Relaxed structures from a DFT study of SiFCH3 adsorbed on W(110)

They can include metastable forms and reference structures, such as a clean host or a free molecule. Learned potentials proposed many of the starting structures, and made any amorphous part.

A slab (CFH3SiW64), relaxed in rev-vdW-DF2 with the first 32 atoms held:
70
Lattice="10.9878 0 0 -3.6626 10.3594 0 0 0 25" pbc="T T F"
W 0 0 6
W 2.747 0 6
W 5.494 0 6
W 8.241 0 6
W -0.916 2.59 6
W 1.831 2.59 6
W 4.578 2.59 6
W 7.325 2.59 6
W -1.831 5.18 6
W 0.916 5.18 6
W 3.663 5.18 6
W 6.41 5.18 6
W -2.747 7.769 6
W 0 7.769 6
W 2.747 7.769 6
W 5.494 7.769 6
W 0.916 1.295 8.243
W 3.663 1.295 8.243
W 6.41 1.295 8.243
W 9.156 1.295 8.243
W 0 3.885 8.243
W 2.747 3.885 8.243
W 5.494 3.885 8.243
W 8.241 3.885 8.243
W -0.916 6.475 8.243
W 1.831 6.475 8.243
W 4.578 6.475 8.243
W 7.325 6.475 8.243
W -1.831 9.064 8.243
W 0.916 9.064 8.243
W 3.663 9.064 8.243
W 6.41 9.064 8.243
W 0.013 0.008 10.488
W 2.762 0.016 10.46
W -0.915 2.59 10.486
W 1.829 2.594 10.491
W 4.583 2.596 10.492
W 7.327 2.586 10.489
W 0.909 5.183 10.489
W 3.657 5.176 10.489
W 6.408 5.177 10.488
W 9.151 5.186 10.494
W -0.005 7.774 10.496
W 2.745 7.77 10.483
W 5.493 7.762 10.487
W 8.229 7.765 10.494
W 1.837 10.357 10.488
W 4.586 10.355 10.49
W 3.653 1.281 12.642
W 8.241 3.863 12.641
W 4.566 6.476 12.644
W 0.901 1.293 12.658
W 6.407 1.287 12.659
W 9.157 1.284 12.659
W -0.009 3.89 12.657
W 2.742 3.88 12.656
W 5.49 3.871 12.652
W -0.893 6.488 12.667
W 1.833 6.478 12.654
W 7.303 6.454 12.706
W -1.787 9.072 12.696
W 0.929 9.061 12.664
W 3.67 9.063 12.663
W 6.394 9.06 12.699
Si 7.92 8.333 14.693
F 7.72 6.621 14.981
C 7.719 8.945 16.454
H -3.2 10.04 16.475
H 6.744 8.633 16.856
H -2.475 8.522 17.09

A slab (CFH3SiW64), relaxed in rev-vdW-DF2 with the first 32 atoms held:
70
Lattice="10.9878 0 0 -3.6626 10.3594 0 0 0 25" pbc="T T F"
W 0 0 6
W 2.747 0 6
W 5.494 0 6
W 8.241 0 6
W -0.916 2.59 6
W 1.831 2.59 6
W 4.578 2.59 6
W 7.325 2.59 6
W -1.831 5.18 6
W 0.916 5.18 6
W 3.663 5.18 6
W 6.41 5.18 6
W -2.747 7.769 6
W 0 7.769 6
W 2.747 7.769 6
W 5.494 7.769 6
W 0.916 1.295 8.243
W 3.663 1.295 8.243
W 6.41 1.295 8.243
W 9.156 1.295 8.243
W 0 3.885 8.243
W 2.747 3.885 8.243
W 5.494 3.885 8.243
W 8.241 3.885 8.243
W -0.916 6.475 8.243
W 1.831 6.475 8.243
W 4.578 6.475 8.243
W 7.325 6.475 8.243
W -1.831 9.064 8.243
W 0.916 9.064 8.243
W 3.663 9.064 8.243
W 6.41 9.064 8.243
W -0.001 0 10.489
W 2.743 0.004 10.491
W 5.494 0 10.487
W 1.824 2.595 10.493
W 4.573 2.592 10.491
W 7.316 2.571 10.457
W 10.068 2.591 10.493
W 0.913 5.183 10.493
W 3.662 5.18 10.489
W 6.413 5.176 10.502
W 9.148 5.186 10.495
W -2.742 7.767 10.502
W 0.015 7.785 10.457
W 2.754 7.769 10.484
W 5.506 7.761 10.494
W 4.581 10.353 10.484
W 6.42 1.307 12.636
W 0.908 9.051 12.636
W 0.916 1.307 12.661
W 3.664 1.294 12.661
W 9.169 1.288 12.662
W 8.212 3.825 12.661
W -0.005 3.888 12.692
W 2.735 3.881 12.661
W 5.478 3.881 12.661
W -0.869 6.521 12.661
W 1.842 6.465 12.662
W 4.568 6.47 12.652
W 7.29 6.499 12.743
W -1.833 9.081 12.661
W 3.665 9.063 12.652
W 6.41 9.076 12.653
Si 8.968 5.313 14.571
F 7.56 6.309 15.009
H -0.537 4.261 16.248
C -1.434 4.895 16.304
H 8.765 4.355 16.847
H -1.19 5.817 16.851

A slab (CFH3SiW64), relaxed in rev-vdW-DF2 with the first 32 atoms held:
70
Lattice="10.9878 0 0 -3.6626 10.3594 0 0 0 25" pbc="T T F"
W 0 0 6
W 2.747 0 6
W 5.494 0 6
W 8.241 0 6
W -0.916 2.59 6
W 1.831 2.59 6
W 4.578 2.59 6
W 7.325 2.59 6
W -1.831 5.18 6
W 0.916 5.18 6
W 3.663 5.18 6
W 6.41 5.18 6
W -2.747 7.769 6
W 0 7.769 6
W 2.747 7.769 6
W 5.494 7.769 6
W 0.916 1.295 8.243
W 3.663 1.295 8.243
W 6.41 1.295 8.243
W 9.156 1.295 8.243
W 0 3.885 8.243
W 2.747 3.885 8.243
W 5.494 3.885 8.243
W 8.241 3.885 8.243
W -0.916 6.475 8.243
W 1.831 6.475 8.243
W 4.578 6.475 8.243
W 7.325 6.475 8.243
W -1.831 9.064 8.243
W 0.916 9.064 8.243
W 3.663 9.064 8.243
W 6.41 9.064 8.243
W 2.746 0 10.485
W 5.492 0.006 10.488
W 1.822 2.584 10.491
W 4.57 2.596 10.492
W 7.32 2.593 10.488
W 10.057 2.572 10.456
W -1.827 5.176 10.496
W 0.925 5.183 10.49
W 3.66 5.185 10.491
W 6.411 5.179 10.485
W -2.739 7.765 10.491
W 0.004 7.764 10.492
W 2.749 7.772 10.49
W 5.502 7.771 10.489
W -3.659 10.355 10.491
W 4.573 10.352 10.492
W 9.165 1.306 12.641
W 4.603 6.476 12.646
W 0.91 9.096 12.634
W 3.671 9.082 12.647
W 0.93 1.295 12.655
W 3.659 1.31 12.658
W 6.41 1.304 12.658
W -0.037 3.875 12.682
W 2.751 3.893 12.701
W 5.483 3.889 12.663
W 8.228 3.89 12.662
W -0.925 6.456 12.678
W 1.864 6.504 12.715
W 7.33 6.471 12.657
W -1.821 9.053 12.658
W 6.416 9.067 12.657
Si 1.121 4.784 14.669
H 1.821 7.379 14.726
C 1.466 6.526 15.379
H 0.556 6.917 15.858
F 1.249 3.928 16.051
H 2.27 6.397 16.12
